Relaxed structures from a DFT study of the step O-H* + HfCl4 → O-HfCl3* + HCl on amorphous SiO2 with 4.1 OH per nm²

They can include metastable forms, forms that only their symmetry keeps from distorting, and reference structures, such as a clean host or a free molecule. Many lattices were held, and may come from another functional. Learned potentials proposed many of the starting structures, and made any amorphous part.

A slab (12 H, 60 O and 29 Si atoms), relaxed in r2SCAN+rVV10 with the first 34 atoms held:
101
Lattice="12.0481 0 0 -0.1842 12.0409 0 0 0 21" pbc="T T F"
H 6.495 8.504 4.75
H 5.891 4.253 4.939
H 1.397 2.37 4.971
H 11.44 11.547 4.986
O 0.269 11.59 5.368
O 0.771 2.226 5.683
O 8.161 3.645 5.842
H 10.634 4.226 5.962
Si 6.606 3.958 6.186
Si 6.571 8.685 6.199
Si 0.771 0.764 6.404
O 7.192 10.182 6.494
H 2.94 4.14 6.634
Si 9.444 3.98 6.777
O 7.549 7.546 6.842
O 5.076 8.57 6.836
O 5.941 2.668 6.898
O 2.237 0.405 6.96
O 6.488 5.182 7.231
O 9.145 0.083 7.454
O 11.695 0.874 7.534
O 9.067 5.368 7.56
O 3.884 10.753 7.625
O 9.703 2.679 7.701
Si 7.654 6.183 7.718
Si 7.948 10.878 7.75
Si 3.326 0.06 8.096
Si 10.2 1.178 8.051
Si 4.285 9.267 8.062
O 8.806 9.659 8.397
O 2.968 8.441 8.585
O 6.863 11.426 8.851
O 5.329 9.28 9.312
O 2.308 11.819 9.435
Si 3.015 4.298 8.078
O 3.012 5.894 8.203
O 4.472 1.165 8.411
Si 5.361 2.518 8.418
O 4.386 3.753 8.74
O 1.811 3.588 8.901
O 7.316 6.423 9.282
Si 2.85 7.019 9.323
O 6.524 2.618 9.564
O 10.339 1.091 9.653
O 1.408 6.782 10.026
Si 9.201 9.47 9.964
O 10.683 10.001 10.249
O 11.732 3.275 10.286
O 4.138 7.024 10.323
Si 1.302 3.314 10.418
O 9.041 3.184 10.504
O 9.001 7.958 10.462
Si 7.107 11.485 10.452
Si 7.614 2.439 10.749
Si 10.454 2.369 10.653
Si 7.656 7.078 10.715
Si 4.962 8.397 10.661
O 7.948 0.86 10.822
Si 2.008 0.282 10.892
O 8.183 10.362 10.856
O 1.951 1.916 10.969
O 0.328 11.794 11.127
O 6.41 7.998 11.245
O 1.696 4.573 11.391
Si 1.174 6.123 11.5
O 5.857 11.301 11.462
O 3.968 9.254 11.599
Si 11.427 10.576 11.565
O 7.938 6.025 11.897
O 2.765 11.62 12.017
O 10.706 1.843 12.149
O 11.713 6.153 12.093
O 0.232 9.323 12.115
O 7.156 2.78 12.275
O 1.97 7.18 12.459
O 10.351 11.229 12.622
Si 3.36 10.268 12.707
Si 1.164 8.447 13.124
H 7.996 10.31 13.148
Si 5.955 11.236 13.108
Si 10.339 0.699 13.225
Si 8.267 6.399 13.464
O 9.703 7.169 13.476
O 8.798 1.009 13.638
Si 7.397 1.827 13.577
Si 11.201 6.577 13.609
O 2.278 9.496 13.637
O 7.141 10.235 13.592
O 6.258 0.697 13.676
O 4.57 10.673 13.687
H 7.015 8.232 13.921
O 7.114 7.294 14.139
O 0.146 7.754 14.173
O 8.528 5.054 14.319
O 11.326 0.781 14.501
H 7.856 4.39 14.556
O 11.255 5.305 14.603
O 7.223 2.836 14.846
H 10.366 4.942 14.756
H 11.507 1.642 14.884
H 7.03 2.457 15.706

A slab (12 H, 60 O and 29 Si atoms), relaxed in rev-vdW-DF2 with the first 34 atoms held:
101
Lattice="12.0481 0 0 -0.1842 12.0409 0 0 0 21" pbc="T T F"
H 6.495 8.504 4.75
H 5.891 4.253 4.939
H 1.397 2.37 4.971
H 11.44 11.547 4.986
O 0.269 11.59 5.368
O 0.771 2.226 5.683
O 8.161 3.645 5.842
H 10.634 4.226 5.962
Si 6.606 3.958 6.186
Si 6.571 8.685 6.199
Si 0.771 0.764 6.404
O 7.192 10.182 6.494
H 2.94 4.14 6.634
Si 9.444 3.98 6.777
O 7.549 7.546 6.842
O 5.076 8.57 6.836
O 5.941 2.668 6.898
O 2.237 0.405 6.96
O 6.488 5.182 7.231
O 9.145 0.083 7.454
O 11.695 0.874 7.534
O 9.067 5.368 7.56
O 3.884 10.753 7.625
O 9.703 2.679 7.701
Si 7.654 6.183 7.718
Si 7.948 10.878 7.75
Si 3.326 0.06 8.096
Si 10.2 1.178 8.051
Si 4.285 9.267 8.062
O 8.806 9.659 8.397
O 2.968 8.441 8.585
O 6.863 11.426 8.851
O 5.329 9.28 9.312
O 2.308 11.819 9.435
Si 2.999 4.294 8.081
O 2.944 5.9 8.194
O 4.477 1.168 8.432
Si 5.362 2.533 8.434
O 4.39 3.784 8.762
O 1.799 3.548 8.899
O 7.306 6.405 9.298
Si 2.826 7.019 9.34
O 6.528 2.637 9.588
O 10.339 1.089 9.669
Si 9.215 9.456 9.971
O 1.379 6.813 10.071
O 11.734 3.294 10.315
O 4.142 6.993 10.326
O 10.707 9.995 10.257
Si 1.314 3.309 10.443
O 9.04 3.208 10.543
O 9.028 7.93 10.473
Si 7.107 11.479 10.467
Si 10.455 2.372 10.683
Si 7.663 7.059 10.74
Si 4.96 8.384 10.67
Si 7.608 2.452 10.792
Si 2.031 0.273 10.918
O 7.951 0.861 10.864
O 8.19 10.348 10.877
O 1.979 1.916 11.012
O 0.34 11.788 11.174
O 6.417 8 11.27
O 1.728 4.575 11.414
Si 1.17 6.122 11.55
O 5.852 11.283 11.49
O 3.944 9.227 11.618
Si 11.428 10.562 11.605
O 7.933 6.005 11.942
O 2.802 11.623 12.053
O 10.723 1.847 12.19
O 11.701 6.132 12.154
O 0.217 9.292 12.168
O 7.136 2.796 12.327
O 1.984 7.162 12.531
O 10.334 11.216 12.665
Si 3.37 10.249 12.751
Si 5.979 11.212 13.148
Si 1.16 8.432 13.198
H 8.051 10.301 13.168
Si 10.35 0.701 13.28
Si 8.238 6.402 13.526
O 9.686 7.179 13.544
Si 7.384 1.836 13.638
O 7.192 10.221 13.629
O 6.251 0.683 13.731
O 8.807 1.035 13.717
Si 11.186 6.556 13.684
O 2.274 9.502 13.706
O 4.6 10.618 13.741
H 7.014 8.267 13.984
O 7.067 7.309 14.184
O 0.145 7.733 14.266
O 8.497 5.058 14.407
O 11.36 0.76 14.555
H 7.816 4.388 14.649
O 11.22 5.264 14.675
H 10.308 4.922 14.825
O 7.173 2.847 14.918
H 11.542 1.626 14.954
H 6.95 2.455 15.777

A slab (12 H, 60 O and 29 Si atoms), relaxed in PBEsol with the first 34 atoms held:
101
Lattice="12.0481 0 0 -0.1842 12.0409 0 0 0 21" pbc="T T F"
H 6.495 8.504 4.75
H 5.891 4.253 4.939
H 1.397 2.37 4.971
H 11.44 11.547 4.986
O 0.269 11.59 5.368
O 0.771 2.226 5.683
O 8.161 3.645 5.842
H 10.634 4.226 5.962
Si 6.606 3.958 6.186
Si 6.571 8.685 6.199
Si 0.771 0.764 6.404
O 7.192 10.182 6.494
H 2.94 4.14 6.634
Si 9.444 3.98 6.777
O 7.549 7.546 6.842
O 5.076 8.57 6.836
O 5.941 2.668 6.898
O 2.237 0.405 6.96
O 6.488 5.182 7.231
O 9.145 0.083 7.454
O 11.695 0.874 7.534
O 9.067 5.368 7.56
O 3.884 10.753 7.625
O 9.703 2.679 7.701
Si 7.654 6.183 7.718
Si 7.948 10.878 7.75
Si 3.326 0.06 8.096
Si 10.2 1.178 8.051
Si 4.285 9.267 8.062
O 8.806 9.659 8.397
O 2.968 8.441 8.585
O 6.863 11.426 8.851
O 5.329 9.28 9.312
O 2.308 11.819 9.435
Si 3.007 4.295 8.09
O 2.97 5.901 8.198
O 4.475 1.168 8.413
Si 5.362 2.528 8.426
O 4.395 3.776 8.763
O 1.805 3.567 8.914
O 7.317 6.4 9.297
Si 2.836 7.019 9.34
O 6.526 2.615 9.579
O 10.345 1.084 9.663
Si 9.203 9.459 9.973
O 1.39 6.796 10.062
O 11.733 3.289 10.314
O 4.138 7.003 10.335
O 10.694 9.988 10.269
Si 1.309 3.311 10.448
O 9.042 3.196 10.527
O 9.02 7.935 10.464
Si 7.105 11.477 10.464
Si 10.456 2.364 10.674
Si 7.661 7.064 10.736
Si 4.958 8.39 10.666
O 7.966 0.85 10.849
Si 7.616 2.434 10.771
Si 2.018 0.272 10.91
O 8.176 10.341 10.884
O 1.964 1.911 11.006
O 0.332 11.78 11.155
O 6.412 7.996 11.258
O 1.721 4.569 11.424
Si 1.182 6.121 11.545
O 5.847 11.309 11.483
O 3.966 9.24 11.624
Si 11.426 10.56 11.605
O 7.938 6.028 11.949
O 2.783 11.618 12.043
O 10.72 1.84 12.179
O 11.719 6.138 12.152
O 0.221 9.298 12.169
O 7.138 2.785 12.297
O 1.998 7.169 12.511
Si 3.368 10.258 12.742
O 10.344 11.215 12.667
H 8 10.294 13.088
Si 5.965 11.235 13.138
Si 1.171 8.43 13.182
Si 10.352 0.698 13.268
Si 8.257 6.458 13.52
O 9.712 7.216 13.516
Si 7.4 1.837 13.608
O 7.169 10.23 13.603
O 6.258 0.699 13.733
O 8.809 1.022 13.699
Si 11.197 6.569 13.674
O 2.285 9.495 13.694
O 4.581 10.662 13.736
H 7.057 8.351 13.946
O 7.11 7.393 14.164
O 0.169 7.73 14.258
O 8.5 5.131 14.429
O 11.348 0.773 14.548
H 7.858 4.391 14.588
O 11.175 5.286 14.666
H 10.23 5.002 14.79
H 11.532 1.649 14.924
O 7.226 2.892 14.854
H 7.166 2.532 15.753

A slab (3 Cl, 11 H, 1 Hf, 60 O and 29 Si atoms), relaxed in r2SCAN+rVV10 with the first 34 atoms held:
104
Lattice="12.0481 0 0 -0.1842 12.0409 0 0 0 23" pbc="T T F"
H 6.495 8.504 4.75
H 5.891 4.253 4.939
H 1.397 2.37 4.971
H 11.44 11.547 4.986
O 0.269 11.591 5.368
O 0.771 2.226 5.683
O 8.161 3.645 5.842
H 10.633 4.226 5.962
Si 6.606 3.958 6.186
Si 6.571 8.685 6.199
Si 0.771 0.764 6.404
O 7.192 10.182 6.494
H 2.94 4.14 6.634
Si 9.444 3.98 6.777
O 7.549 7.546 6.842
O 5.076 8.57 6.836
O 5.941 2.668 6.897
O 2.237 0.405 6.96
O 6.488 5.182 7.231
O 9.145 0.083 7.454
O 11.695 0.874 7.534
O 9.067 5.368 7.56
O 3.884 10.753 7.625
O 9.703 2.679 7.701
Si 7.654 6.183 7.718
Si 7.948 10.878 7.75
Si 3.326 0.06 8.097
Si 10.2 1.178 8.051
Si 4.285 9.267 8.062
O 8.806 9.659 8.397
O 2.968 8.441 8.585
O 6.863 11.426 8.851
O 5.329 9.28 9.312
O 2.308 11.819 9.435
Si 3.001 4.29 8.081
O 2.983 5.886 8.214
O 4.476 1.166 8.415
Si 5.364 2.524 8.427
O 4.379 3.755 8.737
O 1.799 3.565 8.899
O 7.308 6.434 9.278
Si 2.845 7.019 9.327
O 6.511 2.656 9.599
O 10.321 1.072 9.654
Si 9.218 9.484 9.958
O 1.411 6.793 10.051
O 10.718 9.973 10.213
O 11.735 3.229 10.321
O 4.144 7.021 10.317
Si 1.305 3.289 10.423
O 9.051 3.168 10.528
O 9.001 7.974 10.465
Si 7.103 11.474 10.458
Si 10.451 2.325 10.682
Si 7.642 7.118 10.691
Si 4.947 8.405 10.659
O 7.896 0.867 10.83
Si 7.611 2.447 10.781
O 8.222 10.392 10.848
Si 2.019 0.273 10.897
O 1.972 1.905 10.977
O 0.338 11.781 11.104
O 6.403 8.026 11.237
O 1.705 4.556 11.38
Si 1.177 6.096 11.507
Si 11.475 10.531 11.528
O 5.863 11.244 11.471
O 3.935 9.238 11.595
O 7.913 6.067 11.885
O 0.299 9.273 12.037
O 2.761 11.606 12.027
O 11.701 6.109 12.079
O 10.685 1.771 12.169
O 7.24 2.792 12.349
O 1.962 7.123 12.504
O 10.426 11.142 12.619
Si 3.345 10.251 12.717
Si 1.164 8.42 13.12
Si 5.937 11.241 13.123
Si 10.351 0.597 13.233
Si 8.186 6.495 13.439
O 8.769 0.778 13.55
H 7.639 4.351 13.523
H 8.032 10.56 13.5
O 6.219 0.722 13.633
Si 7.46 1.744 13.631
Si 11.229 6.509 13.604
O 9.698 7.015 13.558
O 2.268 9.47 13.648
O 7.127 10.262 13.655
O 4.562 10.646 13.688
H 7.126 8.444 13.964
O 7.119 7.478 14.089
O 0.089 7.766 14.142
O 7.968 5.006 14.175
O 11.27 0.698 14.545
O 11.413 5.177 14.5
O 7.52 2.643 14.94
H 11.075 1.369 15.21
H 11.231 5.256 15.444
Hf 8.192 4.045 16.144
Cl 9.157 6.176 16.653
Cl 10.06 2.803 16.849
Cl 6.501 4.009 17.709

A slab (3 Cl, 11 H, 1 Hf, 60 O and 29 Si atoms), relaxed in rev-vdW-DF2 with the first 34 atoms held:
104
Lattice="12.0481 0 0 -0.1842 12.0409 0 0 0 23" pbc="T T F"
H 6.495 8.504 4.75
H 5.891 4.253 4.939
H 1.397 2.37 4.971
H 11.44 11.547 4.986
O 0.269 11.591 5.368
O 0.771 2.226 5.683
O 8.161 3.645 5.842
H 10.633 4.226 5.962
Si 6.606 3.958 6.186
Si 6.571 8.685 6.199
Si 0.771 0.764 6.404
O 7.192 10.182 6.494
H 2.94 4.14 6.634
Si 9.444 3.98 6.777
O 7.549 7.546 6.842
O 5.076 8.57 6.836
O 5.941 2.668 6.897
O 2.237 0.405 6.96
O 6.488 5.182 7.231
O 9.145 0.083 7.454
O 11.695 0.874 7.534
O 9.067 5.368 7.56
O 3.884 10.753 7.625
O 9.703 2.679 7.701
Si 7.654 6.183 7.718
Si 7.948 10.878 7.75
Si 3.326 0.06 8.097
Si 10.2 1.178 8.051
Si 4.285 9.267 8.062
O 8.806 9.659 8.397
O 2.968 8.441 8.585
O 6.863 11.426 8.851
O 5.329 9.28 9.312
O 2.308 11.819 9.435
Si 2.984 4.287 8.083
O 2.916 5.894 8.205
O 4.482 1.17 8.435
Si 5.365 2.54 8.443
O 4.381 3.787 8.758
O 1.787 3.531 8.899
O 7.299 6.418 9.293
Si 2.823 7.02 9.345
O 6.512 2.682 9.628
O 10.319 1.068 9.67
Si 9.235 9.474 9.965
O 1.387 6.821 10.1
O 10.746 9.971 10.216
O 4.149 6.991 10.319
O 11.737 3.245 10.351
Si 1.317 3.283 10.449
O 9.031 7.949 10.476
Si 7.104 11.468 10.473
O 9.051 3.192 10.566
Si 10.452 2.326 10.712
Si 7.652 7.102 10.714
Si 4.947 8.393 10.669
Si 7.605 2.464 10.826
Si 2.045 0.266 10.922
O 7.892 0.871 10.871
O 8.237 10.385 10.869
O 2.006 1.906 11.019
O 0.353 11.778 11.149
O 6.412 8.03 11.262
O 1.736 4.556 11.407
O 5.86 11.218 11.498
Si 1.176 6.094 11.56
O 3.911 9.209 11.615
Si 11.485 10.515 11.564
O 7.913 6.049 11.925
O 11.69 6.089 12.143
O 0.297 9.238 12.076
O 2.801 11.609 12.062
O 10.698 1.771 12.211
O 7.234 2.81 12.409
O 1.977 7.101 12.582
O 10.426 11.122 12.668
Si 3.356 10.232 12.76
Si 1.164 8.406 13.192
Si 5.958 11.214 13.162
Si 10.363 0.592 13.286
Si 8.159 6.492 13.496
H 8.081 10.545 13.535
O 8.769 0.768 13.606
H 7.618 4.331 13.574
O 9.679 7.027 13.632
O 6.201 0.709 13.677
Si 7.451 1.739 13.692
Si 11.215 6.494 13.68
O 2.263 9.479 13.718
O 7.169 10.243 13.702
O 4.59 10.589 13.743
H 7.11 8.461 14.015
O 7.074 7.481 14.139
O 7.937 4.995 14.24
O 0.084 7.757 14.231
O 11.291 0.696 14.607
O 11.389 5.147 14.579
O 7.496 2.625 15.023
H 11.078 1.368 15.283
H 11.192 5.232 15.531
Hf 8.155 4.041 16.234
Cl 9.121 6.177 16.743
Cl 10.025 2.795 16.957
Cl 6.453 3.994 17.798

A slab (3 Cl, 11 H, 1 Hf, 60 O and 29 Si atoms), relaxed in PBEsol with the first 34 atoms held:
104
Lattice="12.0481 0 0 -0.1842 12.0409 0 0 0 23" pbc="T T F"
H 6.495 8.504 4.75
H 5.891 4.253 4.939
H 1.397 2.37 4.971
H 11.44 11.547 4.986
O 0.269 11.591 5.368
O 0.771 2.226 5.683
O 8.161 3.645 5.842
H 10.633 4.226 5.962
Si 6.606 3.958 6.186
Si 6.571 8.685 6.199
Si 0.771 0.764 6.404
O 7.192 10.182 6.494
H 2.94 4.14 6.634
Si 9.444 3.98 6.777
O 7.549 7.546 6.842
O 5.076 8.57 6.836
O 5.941 2.668 6.897
O 2.237 0.405 6.96
O 6.488 5.182 7.231
O 9.145 0.083 7.454
O 11.695 0.874 7.534
O 9.067 5.368 7.56
O 3.884 10.753 7.625
O 9.703 2.679 7.701
Si 7.654 6.183 7.718
Si 7.948 10.878 7.75
Si 3.326 0.06 8.097
Si 10.2 1.178 8.051
Si 4.285 9.267 8.062
O 8.806 9.659 8.397
O 2.968 8.441 8.585
O 6.863 11.426 8.851
O 5.329 9.28 9.312
O 2.308 11.819 9.435
Si 2.987 4.288 8.092
O 2.935 5.894 8.208
O 4.479 1.171 8.418
Si 5.363 2.537 8.436
O 4.381 3.779 8.758
O 1.788 3.548 8.912
O 7.308 6.419 9.29
Si 2.832 7.02 9.346
O 6.507 2.668 9.62
O 10.321 1.063 9.664
Si 9.226 9.479 9.966
O 1.398 6.807 10.094
O 10.735 9.968 10.227
O 4.148 6.997 10.324
O 11.737 3.234 10.36
O 9.051 3.179 10.546
Si 1.314 3.284 10.454
O 9.022 7.956 10.469
Si 7.101 11.461 10.471
Si 10.449 2.317 10.705
Si 7.649 7.11 10.709
Si 4.944 8.398 10.664
Si 7.608 2.453 10.807
Si 2.033 0.267 10.913
O 7.885 0.864 10.865
O 8.231 10.385 10.872
O 1.996 1.903 11.014
O 0.344 11.778 11.129
O 6.405 8.025 11.255
O 1.736 4.55 11.414
O 5.857 11.213 11.493
Si 1.192 6.092 11.558
O 3.92 9.216 11.613
Si 11.483 10.519 11.562
O 7.918 6.062 11.921
O 0.305 9.248 12.065
O 2.782 11.606 12.051
O 10.678 1.763 12.203
O 11.716 6.079 12.151
O 7.241 2.813 12.385
O 1.992 7.11 12.565
Si 3.349 10.237 12.746
O 10.445 11.125 12.677
Si 1.171 8.408 13.17
Si 5.941 11.226 13.153
Si 10.35 0.589 13.28
Si 8.179 6.506 13.485
O 8.748 0.738 13.58
H 7.611 4.344 13.558
O 9.704 7.013 13.618
H 8.039 10.639 13.642
O 6.19 0.723 13.655
Si 7.45 1.736 13.654
Si 11.241 6.495 13.681
O 2.268 9.476 13.704
O 7.142 10.26 13.716
O 4.569 10.616 13.734
H 7.157 8.501 13.988
O 7.123 7.519 14.127
O 7.929 5.011 14.227
O 0.099 7.768 14.216
O 11.238 0.723 14.619
O 11.413 5.176 14.61
O 7.514 2.631 14.978
H 10.974 1.387 15.291
H 11.093 5.284 15.532
Hf 8.185 4.028 16.184
Cl 9.197 6.13 16.701
Cl 10.031 2.761 16.896
Cl 6.522 4 17.769
